Relaxed surfaces of LiTaO2 (P63/mmc)

Miller indices refer to the conventional cell with roughly a = 2.9 Å, c = 10.6 Å. A slab's termination, or an adsorbate's site, needn't be the most stable one. Unless it was free, the lattice is the bulk crystal's, which may come from another functional.

A (11-20) slab (16 Li, 32 O and 16 Ta atoms), relaxed in r2SCAN:
64
Lattice="5.0005 0 0 0 10.4749 0 0 0 25.0046" pbc="T T F"
Li 2.5 0 7.542
O 0.87 1.241 7.476
O 0.87 3.996 7.476
Li 2.5 5.237 7.542
O 4.131 6.478 7.476
O 4.131 9.234 7.476
Ta 4.53 2.619 7.555
Ta 0.471 7.856 7.555
Li 0 0 8.798
Ta 1.863 2.619 8.805
Li 0 5.237 8.798
Ta 3.138 7.856 8.805
O 3.466 1.3 8.888
O 3.466 3.937 8.888
O 1.534 6.538 8.888
O 1.534 9.174 8.888
O 0.974 1.3 10.319
Ta 4.293 2.619 10.345
O 0.974 3.938 10.319
O 4.026 6.537 10.319
Ta 0.708 7.856 10.345
O 4.026 9.175 10.319
Li 2.5 0 10.373
Li 2.5 5.237 10.373
Li 0 0 11.747
Li 0 5.237 11.747
O 3.445 1.292 11.782
Ta 1.786 2.619 11.763
O 3.445 3.946 11.782
O 1.555 6.529 11.782
Ta 3.214 7.856 11.763
O 1.555 9.183 11.782
O 0.945 1.292 13.223
Ta 4.286 2.619 13.241
O 0.945 3.946 13.223
O 4.055 6.529 13.223
Ta 0.714 7.856 13.241
O 4.055 9.183 13.223
Li 2.5 0 13.258
Li 2.5 5.237 13.258
Li 0 0 14.631
Li 0 5.237 14.631
O 3.474 1.3 14.685
Ta 1.792 2.619 14.66
O 3.474 3.938 14.685
O 1.526 6.537 14.685
Ta 3.208 7.856 14.66
O 1.526 9.175 14.685
O 0.966 1.3 16.116
O 0.966 3.937 16.116
O 4.035 6.538 16.116
O 4.035 9.174 16.116
Li 2.5 0 16.206
Ta 4.363 2.619 16.199
Li 2.5 5.237 16.206
Ta 0.637 7.856 16.199
Ta 2.029 2.619 17.449
Ta 2.971 7.856 17.449
Li 0 0 17.463
O 3.37 1.241 17.529
O 3.37 3.996 17.529
Li 0 5.237 17.463
O 1.63 6.478 17.529
O 1.63 9.234 17.529

A (11-20) slab (24 Li, 48 O and 24 Ta atoms), relaxed in r2SCAN with the first 32 atoms held:
96
Lattice="5.0005 0 0 0 10.4749 0 0 0 30.7786" pbc="T T F"
Li 2.5 0 13.224
O 0.833 1.293 13.224
Ta 4.167 2.619 13.224
O 0.833 3.945 13.224
Li 2.5 5.237 13.224
O 4.167 6.53 13.224
Ta 0.833 7.856 13.224
O 4.167 9.182 13.224
Li 0 0 14.668
O 3.334 1.293 14.668
Ta 1.667 2.619 14.668
O 3.334 3.945 14.668
Li 0 5.237 14.668
O 1.667 6.53 14.668
Ta 3.334 7.856 14.668
O 1.667 9.182 14.668
Li 2.5 0 16.111
O 0.833 1.293 16.111
Ta 4.167 2.619 16.111
O 0.833 3.945 16.111
Li 2.5 5.237 16.111
O 4.167 6.53 16.111
Ta 0.833 7.856 16.111
O 4.167 9.182 16.111
Li 0 0 17.555
O 3.334 1.293 17.555
Ta 1.667 2.619 17.555
O 3.334 3.945 17.555
Li 0 5.237 17.555
O 1.667 6.53 17.555
Ta 3.334 7.856 17.555
O 1.667 9.182 17.555
O 0.824 1.244 7.478
O 0.824 3.994 7.478
O 4.176 6.481 7.478
O 4.176 9.231 7.478
Li 2.5 0 7.55
Ta 4.483 2.619 7.555
Li 2.5 5.237 7.55
Ta 0.518 7.856 7.555
Li 0 0 8.819
Ta 1.807 2.619 8.807
Li 0 5.237 8.819
Ta 3.194 7.856 8.807
O 3.414 1.298 8.886
O 3.414 3.94 8.886
O 1.587 6.535 8.886
O 1.587 9.177 8.886
O 0.91 1.296 10.318
Ta 4.224 2.619 10.34
O 0.91 3.942 10.318
O 4.091 6.533 10.318
Ta 0.777 7.856 10.34
O 4.091 9.179 10.318
Li 2.5 0 10.37
Li 2.5 5.237 10.37
Li 0 0 11.769
O 3.36 1.287 11.775
Ta 1.695 2.619 11.765
O 3.36 3.951 11.775
Li 0 5.237 11.769
O 1.64 6.524 11.775
Ta 3.306 7.856 11.765
O 1.64 9.188 11.775
Li 2.5 0 19.01
O 0.86 1.287 19.004
Ta 4.195 2.619 19.014
O 0.86 3.951 19.004
Li 2.5 5.237 19.01
O 4.14 6.524 19.004
Ta 0.806 7.856 19.014
O 4.14 9.188 19.004
Li 0 0 20.408
Ta 1.723 2.619 20.438
Li 0 5.237 20.408
Ta 3.277 7.856 20.438
O 3.41 1.296 20.461
O 3.41 3.942 20.461
O 1.591 6.533 20.461
O 1.591 9.179 20.461
O 0.913 1.298 21.893
O 0.913 3.94 21.893
O 4.087 6.535 21.893
O 4.087 9.177 21.893
Li 2.5 0 21.96
Ta 4.307 2.619 21.972
Li 2.5 5.237 21.96
Ta 0.693 7.856 21.972
Li 0 0 23.228
Ta 1.982 2.619 23.224
Li 0 5.237 23.228
Ta 3.018 7.856 23.224
O 3.325 1.244 23.301
O 3.325 3.994 23.301
O 1.676 6.481 23.301
O 1.676 9.231 23.301
